Relaxed surfaces of EuB2O4 (Pccn)

Miller indices refer to the conventional cell with roughly a = 8.8 Å, b = 14.3 Å, c = 5.1 Å. A slab's termination, or an adsorbate's site, needn't be the most stable one. Unless it was free, the lattice is the bulk crystal's, which may come from another functional.

A (010) slab (16 B, 8 Eu and 32 O atoms, net moment 56 μB), relaxed in r2SCAN:
56
Lattice="5.0777 0 0 0 8.7751 0 0 0 27.8637" pbc="T T F"
O 1.889 5.255 7.821
O 4.428 7.908 7.821
B 4.435 0.362 8.389
B 1.896 4.025 8.389
Eu 4.444 5.425 8.397
Eu 1.905 7.738 8.397
O 0.549 0.966 8.724
O 3.256 0.999 8.713
O 0.718 3.389 8.713
O 3.088 3.422 8.724
B 0.637 2.171 9.552
B 3.176 2.216 9.552
O 1.906 2.112 10.371
O 4.445 2.275 10.371
O 0.63 6.499 10.37
O 3.169 6.664 10.37
B 1.9 6.555 11.185
B 4.439 6.608 11.185
O 1.99 5.358 12.017
O 4.359 5.393 12.024
O 1.82 7.77 12.024
O 4.529 7.805 12.017
Eu 3.176 1.022 12.358
Eu 0.637 3.366 12.358
B 3.183 4.781 12.369
B 0.644 8.381 12.369
O 0.651 0.821 12.989
O 3.19 3.567 12.989
O 3.19 0.821 14.875
O 0.651 3.567 14.875
Eu 0.637 1.022 15.506
Eu 3.176 3.366 15.506
B 0.644 4.781 15.494
B 3.183 8.381 15.494
O 1.82 5.393 15.839
O 4.529 5.358 15.847
O 1.99 7.805 15.847
O 4.359 7.77 15.839
B 1.9 6.608 16.678
B 4.439 6.555 16.678
O 4.445 2.112 17.492
O 1.906 2.275 17.492
O 3.169 6.499 17.494
O 0.63 6.664 17.494
B 0.637 2.216 18.312
B 3.176 2.171 18.312
O 3.088 0.966 19.14
O 0.549 3.422 19.14
O 0.718 0.999 19.15
O 3.256 3.389 19.15
B 1.896 0.362 19.474
B 4.435 4.025 19.474
Eu 1.905 5.425 19.467
Eu 4.444 7.738 19.467
O 4.428 5.255 20.042
O 1.889 7.908 20.042

A (110) slab (32 B, 16 Eu and 64 O atoms, net moment 112 μB), relaxed in r2SCAN:
112
Lattice="5.0777 0 0 0 16.7995 0 0 0 30.0094" pbc="T T F"
Eu 0.658 0.081 7.876
Eu 4.42 8.481 7.876
O 1.857 8.207 8.247
O 3.221 16.607 8.247
B 3.209 1.03 8.848
B 1.869 9.43 8.848
O 2.005 1.634 9.116
O 4.386 1.682 9.11
O 3.072 10.033 9.116
O 0.691 10.082 9.11
Eu 1.891 5.897 9.312
O 4.408 6.637 9.293
Eu 3.187 14.297 9.312
O 0.669 15.037 9.293
O 0.672 3.657 9.351
O 4.405 12.056 9.351
O 3.162 3.722 9.499
O 1.916 12.122 9.499
B 1.914 2.955 9.772
B 4.459 3.033 9.758
B 0.619 11.433 9.758
B 3.164 11.355 9.772
B 4.421 6.546 10.642
B 0.657 14.945 10.642
O 4.538 2.82 11.248
O 0.54 11.22 11.248
O 1.827 2.721 11.257
O 0.545 6.437 11.3
O 3.24 6.5 11.34
O 3.251 11.121 11.257
O 4.532 14.837 11.3
O 1.838 14.9 11.34
B 0.64 2.749 11.93
B 4.438 11.149 11.93
B 0.634 6.349 12.751
B 3.169 6.38 12.805
B 4.444 14.749 12.751
B 1.909 14.78 12.805
Eu 3.179 3.374 13.145
O 1.9 5.63 13.14
Eu 1.899 11.774 13.145
O 3.178 14.029 13.14
O 0.636 2.772 13.309
O 4.441 5.715 13.274
O 0.713 7.717 13.339
O 4.441 11.172 13.309
O 0.637 14.115 13.274
O 4.364 16.117 13.339
O 3.081 7.712 13.417
O 1.997 16.112 13.417
B 1.889 8.335 13.671
B 3.189 16.735 13.671
O 3.194 1.142 14.318
O 1.884 9.542 14.318
Eu 0.637 0.754 14.789
Eu 4.44 9.154 14.789
Eu 0.637 4.597 15.22
Eu 4.44 12.997 15.22
O 3.194 4.209 15.691
O 1.884 12.609 15.691
B 3.189 5.415 16.338
B 1.889 13.815 16.338
O 1.997 6.039 16.593
O 3.081 14.438 16.593
O 0.636 2.579 16.7
O 4.364 6.033 16.671
O 0.637 8.035 16.736
O 4.441 10.978 16.7
O 0.713 14.433 16.671
O 4.441 16.435 16.736
Eu 3.179 1.977 16.864
O 3.178 8.121 16.869
Eu 1.899 10.377 16.864
O 1.9 16.521 16.869
B 1.909 7.371 17.204
B 3.169 15.771 17.204
B 4.444 7.402 17.258
B 0.634 15.801 17.258
B 0.64 2.602 18.08
B 4.438 11.002 18.08
O 1.838 7.25 18.669
O 4.532 7.314 18.709
O 0.545 15.713 18.709
O 3.24 15.65 18.669
O 4.538 2.531 18.761
O 1.827 2.63 18.752
O 0.54 10.931 18.761
O 3.251 11.03 18.752
B 0.657 7.205 19.368
B 4.421 15.605 19.368
B 1.914 2.396 20.237
B 3.164 10.796 20.237
B 4.459 2.318 20.251
B 0.619 10.717 20.251
O 3.162 1.629 20.51
O 1.916 10.029 20.51
O 0.672 1.695 20.659
O 0.669 7.114 20.716
Eu 3.187 7.854 20.698
O 4.405 10.094 20.659
O 4.408 15.514 20.716
Eu 1.891 16.254 20.698
O 2.005 3.718 20.893
O 4.386 3.669 20.899
O 0.691 12.069 20.899
O 3.072 12.117 20.893
B 3.209 4.321 21.161
B 1.869 12.721 21.161
O 3.221 5.544 21.762
O 1.857 13.944 21.762
Eu 0.658 5.27 22.133
Eu 4.42 13.67 22.133

A (100) slab (32 B, 16 Eu and 64 O atoms, net moment 112 μB), relaxed in r2SCAN:
112
Lattice="5.0777 0 0 0 14.3255 0 0 0 35.0132" pbc="T T F"
Eu 3.206 9.351 7.864
Eu 0.667 12.137 7.864
O 0.693 9.774 8.089
O 3.232 11.714 8.089
B 0.679 9.009 9.225
B 3.217 12.479 9.225
O 4.548 8.633 9.74
O 2.009 12.855 9.74
O 1.858 8.587 9.762
O 4.397 12.901 9.762
O 0.678 0.148 10.975
O 3.217 7.015 10.975
B 1.927 7.754 11.016
B 4.456 7.832 10.985
B 1.917 13.657 10.985
B 4.466 13.734 11.016
O 3.166 0.125 11.135
O 0.628 7.038 11.135
Eu 1.898 2.063 12.136
Eu 4.437 5.1 12.136
O 4.369 8.793 12.137
O 1.83 12.695 12.137
O 2.003 8.699 12.182
O 4.542 12.789 12.182
O 4.416 2.693 12.432
O 1.877 4.47 12.432
B 3.181 9.112 12.732
B 0.643 12.376 12.732
B 4.426 1.97 13.566
B 1.887 5.193 13.566
O 3.176 9.794 13.929
O 0.638 11.694 13.929
O 0.547 1.552 14.107
O 3.086 5.61 14.107
Eu 0.642 9.188 14.1
Eu 3.18 12.301 14.1
O 3.246 1.577 14.161
O 0.707 5.586 14.161
B 0.634 0.73 15.3
B 3.173 6.433 15.3
O 4.44 7.252 15.262
O 1.901 14.236 15.262
B 3.172 0.729 15.358
B 0.633 6.434 15.358
O 1.903 7.248 15.422
O 4.442 14.24 15.422
O 0.713 1.589 16.517
O 3.252 5.574 16.517
Eu 3.179 9.202 16.506
Eu 0.64 12.287 16.506
O 3.082 1.557 16.57
O 0.543 5.606 16.57
O 0.656 9.786 16.705
O 3.195 11.702 16.705
B 1.889 1.943 17.12
B 4.428 5.22 17.12
B 0.65 9.106 17.893
B 3.189 12.383 17.893
O 1.883 2.623 18.308
O 4.422 4.539 18.308
O 4.535 8.719 18.443
O 1.996 12.769 18.443
Eu 4.438 2.039 18.508
Eu 1.899 5.124 18.508
O 1.826 8.752 18.496
O 4.365 12.737 18.496
O 0.636 0.086 19.591
O 3.175 7.077 19.591
B 1.905 7.893 19.713
B 4.445 7.891 19.655
B 1.906 13.597 19.655
B 4.444 13.596 19.713
O 3.176 0.089 19.751
O 0.638 7.073 19.751
Eu 1.897 2.025 20.914
Eu 4.436 5.138 20.914
O 1.992 8.715 20.906
O 4.371 8.74 20.852
O 1.832 12.749 20.852
O 4.531 12.773 20.906
O 4.44 2.631 21.085
O 1.901 4.531 21.085
B 3.19 9.133 21.447
B 0.651 12.355 21.447
B 4.435 1.95 22.281
B 1.896 5.213 22.281
O 3.201 9.856 22.582
O 0.662 11.633 22.582
O 0.536 1.536 22.831
O 3.075 5.627 22.831
O 3.248 1.63 22.876
O 0.709 5.533 22.876
Eu 0.641 9.225 22.878
Eu 3.18 12.263 22.878
O 4.45 7.288 23.879
O 1.911 14.201 23.879
B 0.612 0.592 23.997
B 3.161 0.669 24.028
B 0.622 6.494 24.028
B 3.15 6.571 23.997
O 1.861 7.311 24.038
O 4.4 14.178 24.038
O 0.68 1.424 25.251
O 3.068 1.471 25.273
O 0.529 5.692 25.273
O 3.219 5.739 25.251
B 1.86 1.846 25.788
B 4.399 5.317 25.788
O 1.846 2.611 26.924
O 4.385 4.551 26.924
Eu 4.41 2.188 27.149
Eu 1.871 4.975 27.149

A (210) slab (48 B, 24 Eu and 96 O atoms, net moment 168 μB), relaxed in r2SCAN:
168
Lattice="5.0777 0 0 0 29.9648 0 0 0 32.965" pbc="T T F"
Eu 0.664 29.083 7.882
O 3.23 28.761 8.217
Eu 3.203 26.422 8.661
O 0.69 26.883 8.773
B 3.215 29.841 9.059
O 2.007 0.398 9.428
O 4.394 0.44 9.447
Eu 4.422 7.296 10.007
B 0.675 26.403 10.057
O 0.675 2.287 10.191
O 3.164 2.307 10.349
O 1.859 6.928 10.282
B 1.914 1.501 10.415
B 4.463 1.582 10.426
O 4.546 26.151 10.643
Eu 1.894 4.449 10.747
O 1.855 26.126 10.681
O 4.41 5.158 10.919
B 1.871 7.93 11.207
O 3.074 8.427 11.638
O 0.693 8.479 11.641
O 1.827 0.871 11.776
O 4.539 0.982 11.801
Eu 0.662 15.257 12.074
B 1.924 25.655 12.115
B 4.452 25.717 12.063
B 4.422 4.709 12.195
O 3.225 14.927 12.305
O 3.213 24.933 12.276
B 0.64 0.714 12.435
O 4.406 10.314 12.397
O 0.625 24.998 12.422
B 3.165 9.526 12.623
B 0.62 9.607 12.629
O 1.918 10.338 12.558
O 0.546 4.427 12.799
O 3.242 4.479 12.855
Eu 3.189 12.474 12.949
O 4.366 26.968 12.896
O 2 26.888 12.973
O 0.674 13.186 13.098
B 3.215 15.979 13.184
B 3.179 27.449 13.372
O 2.012 16.495 13.584
O 4.392 16.541 13.593
O 0.636 0.346 13.762
Eu 3.177 0.952 13.775
Eu 4.438 23.384 13.938
O 3.253 8.911 13.992
O 0.542 9.007 14.007
B 0.635 3.942 14.17
B 3.17 3.956 14.23
O 1.901 3.143 14.346
O 0.679 18.393 14.324
O 3.174 28.467 14.3
B 0.661 12.752 14.382
O 1.877 22.89 14.394
O 4.442 3.19 14.498
O 3.168 18.42 14.48
B 4.44 8.764 14.649
B 1.92 17.611 14.569
B 4.466 17.694 14.581
Eu 0.637 27.943 14.641
O 1.841 12.531 15.044
O 4.537 12.471 14.983
Eu 1.892 20.526 15.008
O 0.715 5.097 15.109
O 4.437 21.258 15.087
O 3.082 5.07 15.184
B 1.885 23.942 15.235
B 1.891 5.605 15.593
O 3.082 24.521 15.6
O 0.706 24.496 15.686
O 1.839 17.011 15.928
O 4.539 17.107 15.947
O 4.444 8.429 15.986
Eu 1.901 9.067 15.988
Eu 0.636 1.602 16.085
O 4.437 26.413 16.264
O 3.192 1.111 16.431
B 1.911 12.037 16.439
B 4.447 12.02 16.372
B 4.433 20.856 16.38
O 1.897 26.458 16.413
O 1.886 6.598 16.534
B 3.167 25.637 16.526
O 3.181 11.217 16.552
B 0.645 16.818 16.585
B 0.631 25.654 16.593
O 0.64 11.261 16.701
Eu 4.442 6.107 16.88
O 0.538 20.567 17.018
O 3.239 20.663 17.037
Eu 3.177 28.607 16.977
O 0.634 29.245 16.979
O 4.372 13.179 17.279
B 3.187 2.104 17.372
O 1.996 13.153 17.365
B 3.193 13.732 17.73
O 1.995 2.639 17.781
O 4.363 2.612 17.856
O 0.641 16.416 17.878
O 3.237 25.143 17.921
Eu 3.185 17.148 17.957
O 0.541 25.203 17.982
Eu 4.44 9.731 18.324
B 0.638 28.91 18.316
B 0.612 19.98 18.384
B 3.158 20.064 18.396
O 0.636 4.52 18.467
O 1.91 19.254 18.485
O 3.177 4.566 18.619
O 3.201 14.784 18.571
O 4.399 19.281 18.641
B 4.417 24.922 18.583
B 1.907 3.753 18.735
O 1.904 9.207 18.665
B 4.442 3.767 18.795
Eu 0.64 14.29 19.027
O 4.536 28.667 18.958
O 1.825 28.763 18.973
Eu 1.901 6.758 19.19
O 4.442 7.363 19.203
O 0.685 21.133 19.372
O 3.066 21.179 19.381
B 1.899 10.225 19.593
B 1.863 21.695 19.781
O 4.403 24.488 19.867
O 3.078 10.786 19.992
Eu 1.889 25.2 20.016
O 1.836 3.231 20.11
O 0.712 10.707 20.069
O 4.531 3.282 20.166
B 1.912 28.148 20.342
B 4.458 28.067 20.336
O 3.16 27.337 20.407
B 4.437 6.995 20.53
O 4.453 12.676 20.543
O 0.671 27.36 20.568
O 1.864 12.741 20.688
O 1.853 22.747 20.66
B 0.655 3 20.77
B 3.153 12.019 20.85
B 0.625 11.957 20.902
Eu 4.416 22.417 20.891
O 0.538 6.727 21.164
O 3.251 6.838 21.189
O 2.004 29.247 21.327
O 4.385 29.195 21.324
B 3.207 29.744 21.758
O 0.668 2.551 22.046
Eu 3.184 3.26 22.218
O 0.532 11.523 22.322
O 3.222 11.548 22.284
B 0.615 6.127 22.539
B 3.164 6.208 22.55
O 1.914 5.402 22.616
O 3.219 0.781 22.683
O 4.403 5.422 22.774
B 4.402 11.271 22.908
Eu 0.656 0.413 22.958
O 0.683 7.269 23.518
O 3.071 7.312 23.537
B 1.863 7.833 23.906
O 4.388 10.791 24.192
Eu 1.875 11.253 24.304
O 1.848 8.913 24.748
Eu 4.413 8.592 25.083
